Relaxed structures: Ag(001) on ZnTiO3(0001) (ilmenite structure)

The metal film is strained to fit the substrate, and the learned potential PET-MAD placed it. DFT then relaxed the substrate's upper half and the film's two nearest planes, with the rest of the film rigid.

The interface (60 Ag, 72 O, 24 Ti and 24 Zn atoms), relaxed in r2SCAN+rVV10:
180
Lattice="0 8.7635 0 -15.1789 0 0 0 0 26.7068" pbc="T T F"
Zn -10.118 0.003 5.5
Zn -5.059 0.003 5.5
Zn 0.001 0.003 5.5
Zn -12.648 4.385 5.5
Zn -7.589 4.385 5.5
Zn -2.529 4.385 5.5
O -14.293 1.63 5.746
O -9.233 1.63 5.746
O -4.173 1.63 5.746
O -11.68 2.807 5.749
O -6.621 2.807 5.749
O -1.561 2.807 5.749
O -14.498 4.337 5.747
O -9.438 4.337 5.747
O -4.379 4.337 5.747
O -11.763 6.012 5.746
O -6.703 6.012 5.746
O -1.644 6.012 5.746
O -14.21 7.189 5.749
O -9.151 7.189 5.749
O -4.091 7.189 5.749
O -11.968 8.719 5.747
O -6.908 8.719 5.747
O -1.849 8.719 5.747
Ti -12.648 1.464 6.578
Ti -7.589 1.464 6.578
Ti -2.529 1.464 6.578
Ti -10.118 5.846 6.578
Ti -5.059 5.846 6.578
Ti 0.001 5.846 6.578
Ti -10.12 2.924 7.065
Ti -5.06 2.924 7.065
Ti 0 2.924 7.065
Ti -12.649 7.306 7.065
Ti -7.59 7.306 7.065
Ti -2.53 7.306 7.065
O -13.362 0.059 7.935
O -8.302 0.059 7.935
O -3.243 0.059 7.935
O -11.071 1.545 7.933
O -6.011 1.545 7.933
O -0.952 1.545 7.933
O -13.506 2.784 7.934
O -8.447 2.784 7.934
O -3.387 2.784 7.934
O -10.832 4.441 7.935
O -5.773 4.441 7.935
O -0.713 4.441 7.935
O -13.601 5.926 7.933
O -8.541 5.926 7.933
O -3.481 5.926 7.933
O -10.976 7.166 7.934
O -5.917 7.166 7.934
O -0.857 7.166 7.934
Zn -10.119 0 8.788
Zn -5.06 0 8.788
Zn 0 0 8.788
Zn -12.649 4.382 8.788
Zn -7.589 4.382 8.788
Zn -2.53 4.382 8.788
Zn -12.645 1.462 9.5
Zn -7.577 1.457 9.527
Zn -2.542 1.461 9.517
Zn -10.109 5.839 9.512
Zn -5.064 5.839 9.522
Zn -0.012 5.845 9.494
O -14.477 1.4 10.344
O -9.41 1.399 10.345
O -11.784 3.07 10.346
O -11.695 8.67 10.347
O -4.362 1.404 10.38
O -6.721 3.079 10.366
O -1.67 3.067 10.363
O -14.226 4.309 10.368
O -9.145 4.288 10.366
O -4.099 4.293 10.391
O -11.936 5.787 10.361
O -6.871 5.792 10.404
O -1.816 5.793 10.399
O -14.324 7.43 10.379
O -9.249 7.446 10.374
O -4.199 7.441 10.392
O -6.63 8.659 10.379
O -1.583 8.675 10.377
Ti -15.171 2.923 11.233
Ti -10.114 2.914 11.242
Ti -12.631 7.304 11.248
Ti -5.079 2.92 11.275
Ti -7.599 7.294 11.286
Ti -2.54 7.31 11.275
Ti -15.166 0.003 11.663
Ti -10.119 0.018 11.668
Ti -5.082 0.02 11.695
Ti -12.631 4.364 11.675
Ti -7.603 4.376 11.713
Ti -2.534 4.362 11.698
O -10.815 1.512 12.513
O -5.795 1.507 12.539
O -13.601 3.022 12.518
O -10.997 4.215 12.529
O -11.095 7.448 12.54
O -13.536 8.602 12.537
O -0.647 1.51 12.561
O -8.549 3.003 12.554
O -3.47 3.009 12.564
O -5.953 4.215 12.582
O -0.876 4.201 12.556
O -13.283 5.872 12.588
O -8.311 5.874 12.551
O -3.207 5.87 12.587
O -6.03 7.447 12.606
O -0.953 7.452 12.58
O -8.499 8.618 12.575
O -3.424 8.611 12.572
Zn -15.158 5.848 12.89
Zn -12.656 1.45 13.081
Zn -2.469 1.437 13.118
Zn -10.178 5.862 13.054
Zn -5.062 5.852 13.08
Zn -7.615 1.437 13.281
Ag -0.215 2.789 14.921
Ag -9.338 2.806 14.989
Ag -12.352 5.705 15.045
Ag -6.271 8.548 15.037
Ag -0.243 8.525 15.021
Ag -9.282 8.555 15.015
Ag -6.218 2.81 15.073
Ag -3.216 5.707 15.126
Ag -12.344 8.604 15.134
Ag -3.268 8.595 15.089
Ag -12.336 2.794 15.239
Ag -3.28 2.817 15.156
Ag -6.312 5.677 15.323
Ag -9.243 5.682 15.377
Ag -0.211 5.668 15.41
Ag -7.788 1.308 16.921
Ag -13.93 1.298 16.987
Ag -10.771 1.295 17.014
Ag -4.773 1.293 17.036
Ag -1.706 1.308 16.951
Ag -10.851 7.17 17.039
Ag -4.734 7.169 17.049
Ag -7.786 4.147 17.111
Ag -13.849 4.197 17.089
Ag -10.839 4.222 17.068
Ag -4.734 4.223 17.079
Ag -1.738 4.176 17.084
Ag -13.831 7.177 17.077
Ag -7.78 7.213 17.122
Ag -1.753 7.19 17.085
Ag -12.344 2.764 19.003
Ag -9.308 2.764 19.003
Ag -6.273 2.764 19.003
Ag -3.237 2.764 19.003
Ag -0.201 2.764 19.003
Ag -12.344 5.685 19.003
Ag -9.308 5.685 19.003
Ag -6.273 5.685 19.003
Ag -3.237 5.685 19.003
Ag -0.201 5.685 19.003
Ag -12.344 8.606 19.003
Ag -9.308 8.606 19.003
Ag -6.273 8.606 19.003
Ag -3.237 8.606 19.003
Ag -0.201 8.606 19.003
Ag -13.862 1.303 21.041
Ag -10.826 1.303 21.041
Ag -7.79 1.303 21.041
Ag -4.755 1.303 21.041
Ag -1.719 1.303 21.041
Ag -13.862 4.225 21.041
Ag -10.826 4.225 21.041
Ag -7.79 4.225 21.041
Ag -4.755 4.225 21.041
Ag -1.719 4.225 21.041
Ag -13.862 7.146 21.041
Ag -10.826 7.146 21.041
Ag -7.79 7.146 21.041
Ag -4.755 7.146 21.041
Ag -1.719 7.146 21.041

The substrate's slab alone (72 O, 24 Ti and 24 Zn atoms), relaxed in r2SCAN+rVV10:
120
Lattice="0 8.7635 0 -15.1789 0 0 0 0 26.7068" pbc="T T F"
Zn -10.118 0.003 5.5
Zn -5.059 0.003 5.5
Zn 0.001 0.003 5.5
Zn -12.648 4.385 5.5
Zn -7.589 4.385 5.5
Zn -2.529 4.385 5.5
O -14.293 1.63 5.746
O -9.233 1.63 5.746
O -4.173 1.63 5.746
O -11.68 2.807 5.749
O -6.621 2.807 5.749
O -1.561 2.807 5.749
O -14.498 4.337 5.747
O -9.438 4.337 5.747
O -4.379 4.337 5.747
O -11.763 6.012 5.746
O -6.703 6.012 5.746
O -1.644 6.012 5.746
O -14.21 7.189 5.749
O -9.151 7.189 5.749
O -4.091 7.189 5.749
O -11.968 8.719 5.747
O -6.908 8.719 5.747
O -1.849 8.719 5.747
Ti -12.648 1.464 6.578
Ti -7.589 1.464 6.578
Ti -2.529 1.464 6.578
Ti -10.118 5.846 6.578
Ti -5.059 5.846 6.578
Ti 0.001 5.846 6.578
Ti -10.12 2.924 7.065
Ti -5.06 2.924 7.065
Ti 0 2.924 7.065
Ti -12.649 7.306 7.065
Ti -7.59 7.306 7.065
Ti -2.53 7.306 7.065
O -13.362 0.059 7.935
O -8.302 0.059 7.935
O -3.243 0.059 7.935
O -11.071 1.545 7.933
O -6.011 1.545 7.933
O -0.952 1.545 7.933
O -13.506 2.784 7.934
O -8.447 2.784 7.934
O -3.387 2.784 7.934
O -10.832 4.441 7.935
O -5.773 4.441 7.935
O -0.713 4.441 7.935
O -13.601 5.926 7.933
O -8.541 5.926 7.933
O -3.481 5.926 7.933
O -10.976 7.166 7.934
O -5.917 7.166 7.934
O -0.857 7.166 7.934
Zn -10.119 0 8.788
Zn -5.06 0 8.788
Zn 0 0 8.788
Zn -12.649 4.382 8.788
Zn -7.589 4.382 8.788
Zn -2.53 4.382 8.788
Zn -12.65 1.461 9.489
Zn -7.59 1.461 9.489
Zn -2.531 1.461 9.489
Zn -10.12 5.842 9.489
Zn -5.06 5.842 9.489
Zn -0.001 5.842 9.489
O -14.463 1.402 10.367
O -9.403 1.402 10.367
O -4.344 1.402 10.367
O -11.794 3.06 10.366
O -6.734 3.06 10.366
O -1.675 3.06 10.366
O -14.223 4.301 10.366
O -9.164 4.301 10.366
O -4.104 4.301 10.366
O -11.933 5.784 10.367
O -6.874 5.784 10.367
O -1.814 5.784 10.367
O -14.324 7.441 10.366
O -9.264 7.441 10.366
O -4.204 7.441 10.366
O -11.694 8.683 10.366
O -6.634 8.683 10.366
O -1.574 8.683 10.366
Ti -10.12 2.921 11.237
Ti -5.061 2.921 11.237
Ti -0.001 2.921 11.237
Ti -12.65 7.303 11.237
Ti -7.591 7.303 11.237
Ti -2.531 7.303 11.237
Ti -10.121 -0.001 11.718
Ti -5.061 -0.001 11.718
Ti -0.002 -0.001 11.718
Ti -12.651 4.381 11.718
Ti -7.591 4.381 11.718
Ti -2.531 4.381 11.718
O -10.802 1.508 12.544
O -5.742 1.508 12.544
O -0.683 1.508 12.544
O -13.617 3.037 12.544
O -8.557 3.037 12.544
O -3.498 3.037 12.544
O -11.004 4.216 12.544
O -5.944 4.216 12.544
O -0.884 4.216 12.544
O -13.332 5.89 12.544
O -8.272 5.89 12.544
O -3.212 5.89 12.544
O -11.087 7.419 12.544
O -6.028 7.419 12.544
O -0.968 7.419 12.544
O -13.534 8.598 12.544
O -8.474 8.598 12.544
O -3.414 8.598 12.544
Zn -12.651 1.46 12.782
Zn -7.591 1.46 12.782
Zn -2.532 1.46 12.782
Zn -10.121 5.841 12.782
Zn -5.061 5.841 12.782
Zn -0.002 5.841 12.782

The strained film alone (60 Ag atoms), relaxed in r2SCAN+rVV10:
60
Lattice="0 8.7635 0 -15.1789 0 0 0 0 26.7068" pbc="T T F"
Ag -12.34 2.743 15.339
Ag -9.304 2.743 15.339
Ag -6.268 2.743 15.339
Ag -3.233 2.743 15.339
Ag -0.197 2.743 15.339
Ag -12.34 5.664 15.339
Ag -9.304 5.664 15.339
Ag -6.268 5.664 15.339
Ag -3.233 5.664 15.339
Ag -0.197 5.664 15.339
Ag -12.34 8.586 15.339
Ag -9.304 8.586 15.339
Ag -6.268 8.586 15.339
Ag -3.233 8.586 15.339
Ag -0.197 8.586 15.339
Ag -13.857 1.283 17.243
Ag -10.821 1.283 17.243
Ag -7.786 1.283 17.243
Ag -4.75 1.283 17.243
Ag -1.714 1.283 17.243
Ag -13.857 4.204 17.243
Ag -10.821 4.204 17.243
Ag -7.786 4.204 17.243
Ag -4.75 4.204 17.243
Ag -1.714 4.204 17.243
Ag -13.857 7.125 17.243
Ag -10.821 7.125 17.243
Ag -7.786 7.125 17.243
Ag -4.75 7.125 17.243
Ag -1.714 7.125 17.243
Ag -12.337 2.745 19.194
Ag -9.301 2.745 19.194
Ag -6.265 2.745 19.194
Ag -3.229 2.745 19.194
Ag -0.194 2.745 19.194
Ag -12.337 5.666 19.194
Ag -9.301 5.666 19.194
Ag -6.265 5.666 19.194
Ag -3.229 5.666 19.194
Ag -0.194 5.666 19.194
Ag -12.337 8.588 19.194
Ag -9.301 8.588 19.194
Ag -6.265 8.588 19.194
Ag -3.229 8.588 19.194
Ag -0.194 8.588 19.194
Ag -13.855 1.285 21.232
Ag -10.819 1.285 21.232
Ag -7.783 1.285 21.232
Ag -4.747 1.285 21.232
Ag -1.712 1.285 21.232
Ag -13.855 4.206 21.232
Ag -10.819 4.206 21.232
Ag -7.783 4.206 21.232
Ag -4.747 4.206 21.232
Ag -1.712 4.206 21.232
Ag -13.855 7.127 21.232
Ag -10.819 7.127 21.232
Ag -7.783 7.127 21.232
Ag -4.747 7.127 21.232
Ag -1.712 7.127 21.232
